Relaxed structures: I41/amd Sn(110) on P4/mmm TiAl(110)

5 cells of Sn(110) on 4 of TiAl(110), with [1-10] along [001]; the film is strained by −0.3% and −1.6% in the plane and +0.9% along its normal. The learned potential PET-MAD placed the film on the substrate, for up to three pairs of terminations. DFT then relaxed up to 6 Å on each side of the interface, with the rest of the substrate held and the rest of the film rigid, and the same atoms of each slab alone.

The interface (Al24Sn30Ti24), relaxed in r2SCAN+rVV10:
78
Lattice="0 8.1226 0 -7.9371 -4.0613 0 0 0 35.84" pbc="T T F"
Ti -5.957 -0.001 6.619
Ti -1.988 -0.001 6.619
Al -3.971 2.028 6.621
Al -0.003 2.028 6.621
Ti -5.957 4.061 6.619
Ti -1.988 4.061 6.619
Al -3.971 6.089 6.621
Al -0.003 6.089 6.621
Al -5.953 -2.032 8.553
Ti -7.936 -0.002 8.589
Ti -3.968 -0.002 8.589
Al -5.953 2.029 8.553
Al -1.984 2.029 8.553
Ti -7.936 4.059 8.589
Ti -3.968 4.059 8.589
Al -1.984 6.09 8.553
Al -3.97 -2.032 10.553
Ti -5.953 0 10.557
Ti -1.985 0 10.557
Al -3.97 2.03 10.553
Al -0.001 2.03 10.553
Ti -5.953 4.061 10.557
Ti -1.985 4.061 10.557
Al -0.001 6.091 10.553
Al -5.953 -2.032 12.535
Ti -3.971 0.007 12.499
Ti -0.003 0 12.511
Al -5.952 2.03 12.536
Al -1.992 2.03 12.535
Ti -3.972 4.056 12.498
Ti -0.002 4.062 12.512
Al -1.99 6.092 12.536
Al -3.972 -2.031 14.54
Ti -5.932 -0.009 14.464
Ti -2.01 -0.003 14.47
Al -7.924 2.032 14.51
Al -0.022 2.029 14.508
Ti -5.94 4.068 14.469
Ti -2.013 4.067 14.462
Al -3.974 2.03 14.56
Al -6.011 -2.035 16.412
Ti -0.003 4.06 16.445
Al -1.936 6.095 16.412
Ti -0.009 0.004 16.467
Al -5.949 2.035 16.463
Al -2.004 2.032 16.459
Ti -3.974 -0.023 16.578
Ti -3.977 4.081 16.577
Sn -3.977 -2.03 18.625
Sn -6.262 0.077 18.674
Sn -1.736 0.102 18.687
Sn -6.261 4.006 18.693
Sn -1.691 4.003 18.658
Sn -7.06 -1.992 20.837
Sn -5.517 2.055 20.794
Sn -0.766 6.153 20.771
Sn -2.35 2.08 20.851
Sn -3.944 6.076 21.472
Sn -0.311 0.146 22.93
Sn -1.799 4.255 22.949
Sn -6.597 0.143 22.961
Sn -3.386 0.248 23.056
Sn -5.205 4.06 23.07
Sn -5.607 -1.814 25.071
Sn -7.194 2.248 25.071
Sn -4.019 2.248 25.071
Sn -0.844 2.248 25.071
Sn -2.432 6.309 25.071
Sn -4.812 0.217 27.213
Sn -1.637 0.217 27.213
Sn -6.399 4.279 27.213
Sn -3.225 4.279 27.213
Sn -0.05 4.279 27.213
Sn -7.199 -1.813 29.229
Sn -4.025 -1.813 29.229
Sn -5.612 2.249 29.229
Sn -2.437 2.249 29.229
Sn -0.85 6.31 29.229

The strained slab of I41/amd Sn(110) alone (Sn30), relaxed in r2SCAN+rVV10:
30
Lattice="0 8.1226 0 -7.9371 -4.0613 0 0 0 24" pbc="T T F"
Sn -5.6 -0.191 6.804
Sn -2.425 -0.191 6.804
Sn -7.187 3.869 6.804
Sn -4.013 3.87 6.804
Sn -0.838 3.87 6.804
Sn -7.144 -2.03 8.759
Sn -3.969 -2.03 8.759
Sn -5.556 2.031 8.759
Sn -2.381 2.031 8.76
Sn -0.794 6.092 8.759
Sn -6.889 0.082 10.974
Sn -3.714 0.082 10.975
Sn -0.539 0.082 10.974
Sn -5.301 4.143 10.974
Sn -2.127 4.143 10.974
Sn -5.627 -1.806 13.014
Sn -7.215 2.255 13.014
Sn -4.04 2.255 13.014
Sn -0.865 2.255 13.014
Sn -2.452 6.316 13.014
Sn -4.832 0.225 15.156
Sn -1.658 0.225 15.156
Sn -6.42 4.286 15.156
Sn -3.245 4.286 15.156
Sn -0.07 4.286 15.156
Sn -7.22 -1.805 17.172
Sn -4.045 -1.805 17.172
Sn -5.633 2.256 17.172
Sn -2.458 2.256 17.172
Sn -0.87 6.317 17.172
